Relaxed structures from a DFT study of interstitial H in amorphous Ga-Zn oxide (Ga:Zn = 5:1)

They can include metastable forms and reference structures, such as a clean host or a free molecule. Learned potentials proposed many of the starting structures, and made any amorphous part.

A periodic cell (Ga60HO102Zn12, charge +1), relaxed in r2SCAN:
175
Lattice="12.8936 0 0 0 12.8936 0 0 0 12.8936" pbc="T T T"
O 0.512 4.86 0.149
O 3.554 5.553 0.147
O 9.275 1.073 0.23
Ga 7.436 1.27 0.22
O 11.867 2.379 0.211
O 3.739 11.795 0.205
O 2.103 2.774 0.308
Zn 7.209 7.587 0.349
O 0.298 7.472 0.413
O 1.065 0.017 0.495
Ga 5.329 5.166 0.56
Ga 12.309 9.321 0.596
O 3.432 8.814 0.662
Ga 2.241 4.52 0.845
Zn 10.104 12.246 0.791
O 11.571 11.034 0.959
O 10.771 8.304 1.23
O 7.993 9.3 1.175
O 11.136 5.742 1.276
O 8.547 4.023 1.378
O 5.831 6.79 1.361
Ga 4.968 12.456 1.388
Zn 2.268 1.207 1.582
O 0.861 10.059 1.603
O 5.535 3.888 1.771
Ga 0.002 6.248 1.783
Ga 0.178 11.837 1.806
Ga 12.082 2.084 2.004
O 7.147 1.453 2.062
Ga 2.509 9.417 2.091
O 11.547 0.34 2.272
Ga 7.142 3.309 2.343
Ga 10.021 4.658 2.251
O 1.594 5.321 2.398
O 6.245 11.607 2.384
O 3.958 0.658 2.494
O 9.086 11.901 2.506
Ga 8.561 10.123 2.732
O 0.877 2.121 2.785
O 11.144 3.36 2.933
Ga 10.583 7.546 2.979
Ga 5.706 6.823 3.148
Ga 7.605 0.018 3.183
O 3.498 10.548 3.151
O 2.147 8.031 3.268
O 12.37 7.207 3.394
Zn 5.362 10.226 3.417
O 9.671 5.975 3.53
O 1.06 12.294 3.503
Ga 2.603 6.298 3.56
H 7.945 6.665 3.696
O 9.663 8.954 3.699
Ga 10.604 0.009 3.822
O 4.332 5.818 3.937
O 5.724 8.453 3.948
O 7.507 3.495 4.124
O 7.161 6.255 4.108
Ga 4.593 0.439 4.211
O 9.085 0.996 4.174
Ga 0.754 1.017 4.286
O 7.796 10.49 4.43
Ga 0.706 8.033 4.596
Zn 2.306 10.995 4.628
O 6.409 0.062 4.659
Zn 11.785 3.225 4.734
O 0.606 9.882 4.749
O 4.586 2.222 4.822
O 11.898 1.227 4.959
Zn 8.561 5.05 5.014
O 1.657 6.427 5.118
O 10.81 11.608 5.054
Ga 6.261 2.813 5.279
O 3.582 12.396 5.415
Ga 9.144 9.478 5.498
Ga 9.18 2.095 5.634
O 1.689 1.832 5.738
O 10.089 3.731 5.747
Ga 6.372 8.266 5.687
Ga 12.063 10.456 5.71
Ga 4.536 5.49 5.782
Ga 7.076 11.54 5.944
O 12.657 4.266 6.089
O 5.868 10.056 6.141
Ga 3.374 2.644 6.189
O 3.017 4.452 6.199
O 8.122 8.011 6.175
O 10.859 9.124 6.214
O 5.631 4.162 6.405
Ga 1.306 5.224 6.424
O 7.553 2.368 6.458
O 5.143 7.049 6.524
O 2.973 9.81 6.519
O 0.384 8.015 6.6
Zn 11.204 0.058 6.784
O 8.627 10.777 6.822
O 8.151 5.303 6.908
O 9.643 1.082 7.123
Ga 11.112 4.658 7.07
O 10.629 6.444 7.103
Ga 3.69 12.747 7.227
O 12.378 11.427 7.263
Ga 11.633 7.968 7.442
Ga 1.85 8.73 7.444
Ga 4.56 9.945 7.429
O 6.782 12.772 7.353
Ga 1.089 1.477 7.476
O 3.989 1.638 7.594
Ga 8.838 6.816 7.705
Ga 6.916 4.321 7.818
O 1.923 12.737 7.811
Ga 7.993 1.229 7.975
O 12.292 1.225 8.093
O 2.84 7.33 8.09
O 0.947 5.478 8.177
O 4.573 11.564 8.297
Ga 4.7 7.014 8.464
Ga 8.624 10.097 8.503
O 1.76 2.8 8.559
O 5.31 8.737 8.648
Ga 0.762 11.534 8.568
O 6.005 5.607 8.847
O 8.863 8.319 8.801
O 7.304 2.844 8.896
O 11.456 4.218 8.855
O 1.382 9.836 8.904
Ga 6.291 12.17 9.061
O 11.906 8.367 9.16
Ga 0.439 3.937 9.264
O 7.112 10.563 9.439
O 8.985 5.847 9.494
Ga 2.066 6.28 9.481
O 8.068 0.269 9.616
Zn 3.364 1.973 9.561
O 10.045 10.803 9.59
Ga 12.257 0.992 9.913
O 5.498 0.658 10.026
O 3.838 6.126 10.034
Ga 10.43 5.011 10.221
O 0.382 12.366 10.232
O 4.734 3.196 10.305
Ga 6.354 2.26 10.376
Ga 5.17 4.95 10.405
Ga 10.976 9.331 10.35
Ga 5.833 9.419 10.37
Ga 9.382 12.298 10.528
O 0 2.579 10.625
O 1.153 5.008 10.618
Zn 8.472 7.36 10.59
Ga 1.077 9.29 10.661
O 10.657 0.775 10.773
O 1.556 7.514 10.882
O 2.979 0.578 10.985
O 5.116 10.994 11.088
O 4.379 8.582 11.198
O 11.374 6.244 11.339
O 9.826 3.765 11.435
O 7.19 8.668 11.494
O 2.114 10.556 11.493
Ga 4.625 12.73 11.505
O 9.828 8.612 11.608
O 12.387 9.562 11.562
Ga 1.678 12.352 11.725
Ga 0.3 6.306 11.767
O 7.263 2.637 11.911
O 6.234 5.281 11.862
Ga 10.308 2.135 12.058
O 8.93 11.501 12.133
Zn 3.426 7.31 12.205
Ga 3.796 10.083 12.212
Ga 0.488 3.099 12.304
Zn 8.129 4.466 12.304
Ga 8.514 9.762 12.342
O 8.655 6.421 12.562
O 5.868 0.361 12.834
Ga 10.402 6.985 12.818

A periodic cell (Ga60HO102Zn12, charge +1), relaxed in HSE06:
175
Lattice="12.8936 0 0 0 12.8936 0 0 0 12.8936" pbc="T T T"
O 0.514 4.863 0.137
O 9.27 1.072 0.212
Ga 7.436 1.278 0.219
O 11.868 2.377 0.213
O 3.556 5.55 0.154
O 3.759 11.791 0.204
O 2.095 2.787 0.31
O 0.295 7.476 0.407
Zn 7.207 7.598 0.351
O 1.083 0.008 0.495
Ga 5.33 5.172 0.567
Ga 12.305 9.332 0.593
O 3.412 8.825 0.664
Ga 2.232 4.53 0.839
Zn 10.097 12.247 0.804
O 11.579 11.046 0.954
O 10.782 8.301 1.227
O 8.009 9.304 1.18
O 11.146 5.747 1.27
O 8.555 4.025 1.386
O 5.817 6.804 1.356
Ga 4.978 12.457 1.386
Zn 2.273 1.216 1.58
O 0.851 10.059 1.607
O 5.557 3.906 1.783
Ga 0 6.271 1.784
Ga 0.181 11.841 1.801
Ga 12.08 2.086 2.005
O 7.157 1.457 2.06
Ga 2.493 9.413 2.094
Ga 10.032 4.666 2.241
O 11.542 0.348 2.278
Ga 7.155 3.312 2.353
O 1.589 5.339 2.386
O 6.24 11.601 2.385
O 3.968 0.65 2.497
O 9.077 11.9 2.515
Ga 8.561 10.126 2.741
O 0.875 2.12 2.781
O 11.152 3.373 2.923
Ga 10.583 7.56 2.978
Ga 5.708 6.821 3.145
Ga 7.606 0.021 3.183
O 3.491 10.526 3.156
O 2.13 8.03 3.271
O 12.365 7.217 3.395
Zn 5.355 10.21 3.408
O 9.666 5.99 3.505
O 1.048 12.302 3.5
Ga 2.59 6.302 3.564
H 7.978 6.524 3.562
O 9.679 8.97 3.699
Ga 10.616 0.037 3.838
O 4.321 5.84 3.941
O 7.179 6.2 4.016
O 5.732 8.438 3.961
O 7.519 3.475 4.134
Ga 4.604 0.434 4.211
O 9.086 1 4.181
Ga 0.75 1.024 4.279
O 7.79 10.467 4.436
Ga 0.698 8.039 4.602
Zn 2.296 11.006 4.616
O 6.412 0.037 4.654
Zn 11.774 3.241 4.731
O 4.597 2.213 4.828
O 0.598 9.884 4.77
O 11.902 1.25 4.944
Zn 8.552 5.063 5.026
O 1.645 6.428 5.118
O 10.833 11.645 5.07
Ga 6.261 2.822 5.284
O 3.581 12.402 5.408
Ga 9.131 9.445 5.499
Ga 9.165 2.108 5.633
O 1.683 1.825 5.738
Ga 6.361 8.273 5.701
Ga 12.053 10.462 5.721
O 10.084 3.738 5.752
Ga 4.529 5.492 5.778
Ga 7.082 11.523 5.945
O 12.65 4.285 6.084
Ga 3.368 2.636 6.173
O 3.014 4.444 6.176
O 8.109 7.984 6.161
O 10.855 9.121 6.206
O 5.868 10.049 6.161
O 5.628 4.17 6.401
Ga 1.307 5.219 6.418
O 7.543 2.362 6.461
O 5.139 7.042 6.53
O 0.383 8.018 6.606
O 2.974 9.814 6.552
Zn 11.196 0.058 6.792
O 8.622 10.744 6.821
O 8.141 5.302 6.919
O 9.645 1.103 7.119
Ga 11.113 4.663 7.07
O 10.623 6.444 7.107
Ga 3.675 12.741 7.218
O 12.364 11.417 7.281
O 6.809 12.761 7.35
Ga 11.629 7.969 7.434
Ga 4.56 9.948 7.448
Ga 1.095 1.47 7.48
Ga 1.845 8.733 7.458
O 3.962 1.631 7.584
Ga 8.837 6.805 7.719
Ga 6.905 4.32 7.822
O 1.913 12.724 7.801
Ga 8.002 1.229 7.975
O 12.302 1.212 8.098
O 2.836 7.339 8.103
O 0.976 5.462 8.173
O 4.584 11.579 8.282
Ga 4.695 7.015 8.47
Ga 8.615 10.091 8.509
O 1.749 2.787 8.57
Ga 0.753 11.534 8.573
O 5.294 8.737 8.666
O 5.995 5.601 8.849
O 8.821 8.312 8.796
O 7.302 2.842 8.891
O 11.465 4.23 8.852
O 1.355 9.834 8.913
Ga 6.298 12.176 9.051
O 11.872 8.36 9.152
Ga 0.443 3.94 9.264
O 7.104 10.567 9.433
O 8.998 5.849 9.499
Ga 2.067 6.283 9.485
O 8.084 0.266 9.608
Zn 3.366 1.979 9.564
O 10.034 10.794 9.594
Ga 12.265 0.998 9.917
O 5.519 0.653 10.034
O 3.837 6.122 10.029
Ga 10.435 5.006 10.223
O 0.398 12.38 10.234
O 4.743 3.197 10.296
Ga 6.358 2.261 10.372
Ga 5.166 4.951 10.409
Ga 10.979 9.335 10.352
Ga 5.838 9.423 10.379
Ga 9.387 12.297 10.53
O -0.001 2.586 10.63
O 1.142 5.022 10.611
Zn 8.482 7.366 10.595
Ga 1.083 9.293 10.672
O 10.667 0.771 10.772
O 1.552 7.517 10.882
O 2.996 0.576 10.992
O 5.104 10.992 11.078
O 4.406 8.579 11.232
O 11.37 6.239 11.343
O 9.831 3.757 11.43
O 7.201 8.684 11.499
O 2.121 10.559 11.493
Ga 4.64 12.726 11.505
O 9.835 8.614 11.609
O 12.39 9.566 11.559
Ga 1.694 12.354 11.723
Ga 0.294 6.31 11.765
O 7.259 2.635 11.908
O 6.225 5.268 11.869
Ga 10.313 2.13 12.053
O 8.948 11.493 12.129
Zn 3.424 7.318 12.227
Ga 3.799 10.084 12.215
Ga 0.481 3.104 12.308
Zn 8.134 4.464 12.309
Ga 8.526 9.762 12.349
O 8.657 6.428 12.566
O 5.879 0.357 12.836
Ga 10.404 6.985 12.818

A periodic cell (Ga60HO102Zn12, charge +1), relaxed in r2SCAN:
175
Lattice="12.8936 0 0 0 12.8936 0 0 0 12.8936" pbc="T T T"
O 5.902 0.149 0.063
O 9.326 1.091 0.142
O 11.915 2.587 0.092
O 2.085 2.958 0.105
Ga 7.462 1.169 0.241
O 3.695 11.648 0.166
O 0.482 5.044 0.26
Zn 7.194 7.571 0.279
O 1.017 0.026 0.369
O 0.195 7.584 0.457
Ga 5.315 5.033 0.613
O 3.56 5.614 0.564
O 3.426 8.712 0.574
Ga 12.259 9.382 0.625
Zn 10.085 12.301 0.842
Ga 2.16 4.563 0.997
O 7.862 9.297 1.132
O 11.54 11.093 1.064
Zn 2.19 1.368 1.228
O 10.666 8.387 1.247
O 8.532 4.014 1.346
O 11.053 5.864 1.346
O 6.031 6.604 1.36
Ga 4.748 12.4 1.418
O 0.885 10.133 1.546
Ga 0.205 11.904 1.744
O 5.536 3.712 1.775
Ga 12.857 6.324 1.829
Ga 12.131 2.237 1.867
Ga 2.49 9.349 1.989
O 7.301 1.417 2.085
O 11.556 0.504 2.241
Ga 9.949 4.71 2.245
O 8.731 11.854 2.205
O 3.669 0.739 2.309
Ga 7.165 3.268 2.352
O 0.957 2.286 2.581
O 1.424 5.278 2.565
Ga 8.518 10.076 2.685
O 11.118 3.411 2.899
Ga 10.494 7.525 2.977
O 5.688 12.065 3.006
Ga 5.733 6.802 3.089
O 3.461 10.461 3.1
O 1.999 8.005 3.161
Ga 7.499 12.799 3.162
O 9.528 5.976 3.538
O 12.281 7.23 3.467
O 0.975 12.434 3.473
H 9.616 2.067 3.593
Ga 2.546 6.317 3.575
O 4.261 5.821 3.719
O 9.613 8.967 3.689
O 5.965 8.454 3.866
Ga 11.208 0.335 4.029
Ga 4.444 0.39 3.954
Ga 1.078 1.273 4.131
O 7.641 3.403 4.117
Zn 5.101 10.195 4.056
O 9.611 1.373 4.275
O 7.926 10.692 4.393
Zn 2.177 11.076 4.426
O 6.644 6.009 4.526
Zn 11.943 3.509 4.639
Ga 0.677 8.055 4.621
O 4.815 2.006 4.75
O 0.59 9.924 4.705
O 7.072 0.423 4.87
O 12.299 1.558 4.929
Zn 8.407 5.137 4.95
Ga 6.596 2.326 5.231
O 1.757 6.57 5.212
O 10.986 11.869 5.162
O 3.604 12.307 5.254
Ga 4.91 5.328 5.446
Ga 6.588 7.709 5.467
Ga 9.114 9.535 5.467
O 2.002 1.883 5.636
Ga 12.097 10.504 5.71
O 10.277 3.903 5.809
O 5.844 10.393 5.894
Ga 9.505 2.266 5.953
O 3.212 4.469 6.022
Ga 7.216 11.713 5.961
O 12.835 4.432 6.057
O 10.861 9.192 6.143
Ga 3.748 2.703 6.175
O 8.197 8.04 6.188
O 5.635 3.832 6.322
Ga 1.569 5.235 6.442
O 5.121 6.954 6.377
O 3.127 9.608 6.446
O 7.812 2.547 6.606
O 0.414 8.105 6.652
O 8.683 10.836 6.835
O 8.007 5.405 6.904
Ga 11.317 4.845 7.058
Ga 3.721 12.705 7.069
Zn 11.12 12.709 7.108
O 10.696 6.57 7.16
O 9.722 1.047 7.298
Ga 1.167 1.463 7.278
Ga 4.716 9.953 7.271
O 12.336 11.235 7.403
O 6.823 12.889 7.419
Ga 11.653 8.143 7.472
Ga 1.994 8.635 7.455
O 4.068 1.549 7.57
O 1.923 12.654 7.558
Ga 6.855 4.237 7.743
Ga 8.888 6.813 7.727
O 12.386 1.146 7.984
Ga 8.026 1.297 8.101
O 1.141 5.371 8.223
Ga 4.79 7.017 8.2
O 4.586 11.55 8.201
O 2.95 7.241 8.252
O 1.793 2.706 8.487
O 5.451 8.711 8.485
Ga 8.616 10.123 8.508
Ga 0.886 11.472 8.499
O 11.505 4.284 8.818
O 5.724 5.507 8.788
O 8.924 8.357 8.793
O 1.533 9.795 8.866
O 7.248 2.881 8.974
Ga 6.245 12.184 9.039
Ga 0.456 3.833 9.193
O 11.951 8.548 9.197
O 7.086 10.586 9.402
Zn 3.364 1.857 9.528
O 8.99 5.866 9.459
Ga 2.088 6.198 9.601
O 10.019 10.874 9.576
O 8.063 0.333 9.709
Ga 12.328 0.922 9.819
O 5.501 0.599 10.104
O 0.456 12.303 10.134
Ga 10.435 5.026 10.201
O 4.677 3.104 10.291
Ga 5.815 9.367 10.276
Ga 6.311 2.231 10.433
Ga 5.034 4.875 10.426
Ga 10.925 9.43 10.388
O 0.011 2.492 10.522
O 3.544 5.85 10.617
Zn 8.492 7.377 10.575
Ga 0.938 9.251 10.563
Ga 9.387 12.347 10.568
O 10.734 0.754 10.722
O 0.882 4.857 10.722
O 1.356 7.465 10.796
O 3.006 0.494 10.999
O 5.047 10.905 11.017
O 4.372 8.467 11.059
O 9.77 3.738 11.331
O 11.296 6.282 11.361
O 7.163 8.668 11.435
O 2.051 10.452 11.448
Ga 4.647 12.627 11.545
O 9.778 8.66 11.61
O 12.332 9.657 11.59
Ga 1.678 12.259 11.658
Ga 0.203 6.386 11.821
O 6.153 5.167 11.864
Ga 10.38 2.15 11.974
O 7.186 2.563 11.988
Ga 0.509 3.394 12.068
Ga 3.738 9.945 12.088
O 8.919 11.512 12.135
Zn 3.562 7.146 12.197
Zn 8.088 4.421 12.275
Ga 8.435 9.796 12.33
O 8.631 6.404 12.485
Ga 10.334 7.053 12.833

A periodic cell (Ga60HO102Zn12, charge +1), relaxed in HSE06:
175
Lattice="12.8936 0 0 0 12.8936 0 0 0 12.8936" pbc="T T T"
O 5.912 0.165 0.054
O 9.326 1.088 0.124
O 11.916 2.584 0.096
O 2.073 2.97 0.11
Ga 7.469 1.184 0.227
O 0.482 5.052 0.248
O 3.722 11.654 0.169
Zn 7.204 7.58 0.294
O 1.034 0.018 0.37
O 0.191 7.586 0.449
Ga 5.323 5.037 0.614
O 3.569 5.607 0.554
O 3.42 8.722 0.582
Ga 12.259 9.386 0.621
Zn 10.076 12.296 0.846
Ga 2.158 4.579 0.981
O 7.882 9.304 1.135
O 11.55 11.099 1.052
Zn 2.183 1.379 1.233
O 10.68 8.379 1.246
O 11.057 5.866 1.347
O 8.537 4.02 1.351
O 6.024 6.613 1.363
Ga 4.762 12.433 1.407
O 0.881 10.13 1.55
Ga 0.21 11.903 1.735
O 5.553 3.725 1.778
Ga 12.855 6.338 1.823
Ga 12.124 2.236 1.871
Ga 2.485 9.347 1.996
O 7.309 1.423 2.07
O 11.551 0.506 2.243
Ga 9.955 4.715 2.244
O 8.735 11.854 2.227
O 3.673 0.75 2.305
Ga 7.175 3.269 2.351
O 1.425 5.296 2.543
O 0.946 2.285 2.587
Ga 8.521 10.076 2.694
O 11.112 3.41 2.897
Ga 10.498 7.526 2.977
O 5.683 12.082 2.998
Ga 5.713 6.795 3.089
O 3.45 10.449 3.114
Ga 7.49 12.81 3.148
O 1.997 8.008 3.173
O 9.532 5.978 3.532
O 12.283 7.236 3.461
O 0.967 12.442 3.461
H 9.653 2.091 3.6
Ga 2.531 6.318 3.581
O 4.245 5.826 3.727
O 9.618 8.965 3.686
Ga 4.431 0.381 3.948
O 5.943 8.435 3.881
Ga 11.202 0.339 4.024
Ga 1.067 1.272 4.132
O 7.633 3.396 4.116
Zn 5.087 10.18 4.067
O 9.622 1.395 4.273
O 7.915 10.658 4.397
Zn 2.156 11.082 4.414
O 6.627 5.995 4.517
Zn 11.933 3.505 4.648
Ga 0.673 8.059 4.624
O 0.576 9.924 4.721
O 4.82 1.985 4.755
O 7.091 0.414 4.862
O 12.293 1.558 4.92
Zn 8.397 5.139 4.944
Ga 6.597 2.312 5.225
O 1.737 6.56 5.209
O 10.999 11.884 5.166
O 3.586 12.314 5.249
Ga 4.897 5.319 5.445
Ga 6.582 7.681 5.463
Ga 9.101 9.511 5.467
O 1.991 1.874 5.639
Ga 12.084 10.505 5.721
O 10.278 3.899 5.819
O 5.825 10.414 5.897
Ga 9.492 2.272 5.95
O 3.203 4.454 6.008
Ga 7.218 11.701 5.954
O 12.829 4.44 6.06
O 10.854 9.191 6.142
Ga 3.745 2.693 6.163
O 8.189 8.017 6.172
O 5.623 3.825 6.317
Ga 1.566 5.226 6.439
O 5.123 6.935 6.382
O 3.128 9.603 6.482
O 7.801 2.539 6.599
O 0.415 8.105 6.655
O 8.667 10.807 6.833
O 7.997 5.398 6.907
Ga 11.314 4.844 7.06
Ga 3.711 12.697 7.063
Zn 11.139 12.738 7.09
O 10.687 6.564 7.156
O 9.729 1.068 7.298
Ga 1.185 1.455 7.292
Ga 4.72 9.956 7.283
O 12.332 11.241 7.405
O 6.843 12.884 7.412
Ga 11.647 8.133 7.459
Ga 1.986 8.636 7.474
O 4.043 1.542 7.56
O 1.921 12.643 7.565
Ga 6.839 4.232 7.736
Ga 8.883 6.798 7.733
O 12.403 1.141 7.993
Ga 8.035 1.294 8.097
O 1.171 5.354 8.224
Ga 4.786 7.018 8.2
O 4.593 11.56 8.193
O 2.949 7.246 8.264
O 1.785 2.693 8.508
O 5.44 8.71 8.496
Ga 8.606 10.113 8.509
Ga 0.873 11.473 8.505
O 11.518 4.297 8.818
O 5.715 5.504 8.786
O 8.867 8.342 8.786
O 1.499 9.792 8.878
O 7.247 2.876 8.959
Ga 6.251 12.19 9.026
Ga 0.461 3.837 9.198
O 11.909 8.524 9.183
O 7.078 10.591 9.393
Zn 3.371 1.866 9.533
O 9.004 5.863 9.462
Ga 2.092 6.196 9.606
O 10.005 10.857 9.581
O 8.079 0.331 9.7
Ga 12.337 0.929 9.826
O 5.522 0.597 10.104
O 0.472 12.318 10.138
Ga 10.441 5.022 10.2
O 4.69 3.109 10.284
Ga 5.822 9.373 10.283
Ga 6.318 2.234 10.421
Ga 5.035 4.878 10.428
Ga 10.933 9.427 10.385
O 12.89 2.505 10.529
O 3.551 5.857 10.617
Zn 8.5 7.381 10.577
Ga 0.963 9.257 10.588
Ga 9.392 12.342 10.565
O 10.742 0.747 10.719
O 0.886 4.861 10.72
O 1.347 7.465 10.789
O 3.025 0.495 11.005
O 5.051 10.906 11.02
O 4.392 8.478 11.085
O 9.783 3.732 11.328
O 11.295 6.275 11.366
O 7.172 8.681 11.441
O 2.07 10.461 11.455
Ga 4.663 12.625 11.538
O 9.789 8.661 11.61
O 12.341 9.656 11.581
Ga 1.696 12.267 11.657
Ga 0.198 6.39 11.814
O 6.151 5.161 11.866
Ga 10.39 2.144 11.967
O 7.192 2.567 11.972
Ga 0.502 3.401 12.072
Ga 3.754 9.954 12.103
O 8.933 11.504 12.13
Zn 3.577 7.153 12.205
Zn 8.1 4.422 12.274
Ga 8.447 9.793 12.33
O 8.635 6.414 12.489
Ga 10.339 7.053 12.832

A periodic cell (Ga60HO102Zn12, charge +1), relaxed in r2SCAN:
175
Lattice="12.8936 0 0 0 12.8936 0 0 0 12.8936" pbc="T T T"
O 0.465 4.883 0.139
O 9.34 1.086 0.186
Ga 7.503 1.175 0.169
O 11.92 2.395 0.17
O 3.789 11.723 0.237
O 2.138 2.857 0.28
O 3.523 5.585 0.278
O 0.237 7.512 0.437
Zn 7.236 7.604 0.386
O 1.075 0.034 0.459
Ga 5.291 5.164 0.492
Ga 12.281 9.358 0.616
O 3.413 8.759 0.67
Zn 10.094 12.266 0.831
Ga 2.135 4.58 0.92
O 11.57 11.079 0.96
O 10.705 8.351 1.245
O 7.896 9.351 1.163
O 8.552 4.055 1.338
O 11.099 5.793 1.288
O 6.089 6.517 1.448
Ga 4.986 12.386 1.433
Zn 2.244 1.251 1.501
H 5.021 2.903 1.576
O 5.578 3.697 1.627
O 0.856 10.109 1.586
Ga 0.182 11.886 1.792
Ga 12.809 6.368 1.862
O 7.215 1.432 1.997
Ga 12.085 2.144 1.973
Ga 2.481 9.41 2.074
O 11.549 0.394 2.276
O 3.991 0.814 2.327
Ga 9.992 4.718 2.265
Ga 7.318 3.214 2.355
O 1.446 5.366 2.447
O 8.945 11.937 2.401
O 0.896 2.205 2.721
Ga 8.397 10.208 2.741
O 6.112 11.707 2.699
O 11.137 3.418 2.905
Ga 10.424 7.616 2.99
Ga 5.753 6.814 3.183
O 2.002 8.048 3.223
O 3.471 10.516 3.152
Ga 7.63 0.082 3.286
O 12.219 7.3 3.445
O 9.487 6.037 3.479
O 1.1 12.401 3.461
Ga 2.514 6.341 3.587
O 9.502 9.034 3.695
O 4.231 5.85 3.763
O 6.018 8.507 3.806
Zn 5.253 10.254 3.758
Ga 10.745 0.183 3.922
Ga 4.545 0.625 4.087
O 7.456 3.576 4.102
O 9.155 1.083 4.189
Ga 0.838 1.14 4.254
O 7.895 10.82 4.514
O 6.38 0.693 4.57
Ga 0.625 8.102 4.607
Zn 2.266 11.074 4.563
O 4.466 2.396 4.678
Zn 11.835 3.347 4.695
O 6.564 6.147 4.695
O 0.586 9.965 4.715
O 11.983 1.346 4.926
Zn 8.344 5.293 4.935
O 1.549 6.498 5.118
O 10.872 11.729 5.11
Ga 6.303 2.575 5.199
O 3.684 12.41 5.281
Ga 9.159 9.482 5.516
Ga 4.843 5.467 5.576
Ga 6.436 7.993 5.604
O 1.771 1.895 5.711
Ga 9.263 2.193 5.668
O 10.162 3.799 5.731
Ga 12.078 10.503 5.733
O 5.88 9.977 6.016
O 12.732 4.298 6.092
O 3.113 4.584 6.143
O 10.888 9.129 6.149
Ga 7.161 11.393 6.122
Ga 3.488 2.791 6.199
O 8.176 8.003 6.187
O 5.59 3.969 6.385
Ga 1.4 5.252 6.42
O 7.631 2.454 6.484
O 5.013 7.08 6.513
O 2.992 9.832 6.497
O 0.376 8.139 6.609
Zn 11.215 0.039 6.865
O 8.148 5.3 6.898
O 8.707 10.702 6.926
Ga 11.173 4.694 7.05
O 9.698 1.122 7.137
O 10.66 6.47 7.141
Ga 3.737 12.749 7.104
O 12.365 11.396 7.335
O 6.832 12.775 7.289
Ga 1.162 1.499 7.419
Ga 11.637 8.014 7.449
Ga 1.873 8.771 7.449
Ga 4.606 9.889 7.363
O 4.026 1.629 7.538
Ga 6.916 4.221 7.717
Ga 8.86 6.766 7.742
O 1.967 12.722 7.709
Ga 8.044 1.251 7.964
O 12.367 1.226 8.058
O 0.988 5.477 8.173
O 2.808 7.383 8.16
O 4.647 11.558 8.163
Ga 4.667 6.975 8.403
O 1.811 2.795 8.553
O 5.307 8.705 8.633
Ga 8.652 10.039 8.602
Ga 0.827 11.551 8.551
O 11.487 4.232 8.842
O 5.971 5.538 8.758
O 8.882 8.269 8.847
O 7.314 2.814 8.907
O 1.428 9.861 8.926
Ga 6.308 12.163 9.023
Ga 0.469 3.937 9.232
O 11.927 8.399 9.171
O 7.094 10.542 9.421
Zn 3.397 1.917 9.528
O 8.977 5.811 9.508
Ga 2.057 6.286 9.501
O 8.092 0.229 9.565
O 10.06 10.79 9.635
Ga 12.304 0.996 9.876
O 5.526 0.614 10.034
O 3.83 6.095 10.04
Ga 10.454 5.012 10.206
O 0.443 12.385 10.208
O 4.731 3.147 10.309
Ga 5.168 4.903 10.316
Ga 5.815 9.379 10.348
Ga 6.359 2.232 10.371
Ga 10.99 9.324 10.387
Ga 9.406 12.309 10.531
O 0.024 2.582 10.591
O 1.122 5.012 10.626
Zn 8.465 7.331 10.616
O 10.691 0.781 10.719
Ga 1.075 9.296 10.665
O 1.552 7.514 10.927
O 3.029 0.555 11.011
O 5.063 10.948 11.031
O 4.402 8.529 11.229
O 11.351 6.275 11.336
O 9.84 3.758 11.41
O 7.18 8.664 11.495
O 2.12 10.538 11.524
Ga 4.665 12.674 11.522
O 9.813 8.637 11.634
O 12.393 9.581 11.582
Ga 1.701 12.339 11.709
O 6.202 5.203 11.822
Ga 0.265 6.323 11.789
O 7.251 2.587 11.921
Ga 10.375 2.139 12.016
O 8.891 11.534 12.127
Ga 0.525 3.155 12.245
Zn 3.357 7.285 12.175
Ga 3.803 10.031 12.222
Zn 8.137 4.443 12.252
Ga 8.479 9.793 12.339
O 8.642 6.414 12.535
Ga 10.377 7.018 12.823
O 5.947 0.221 12.858
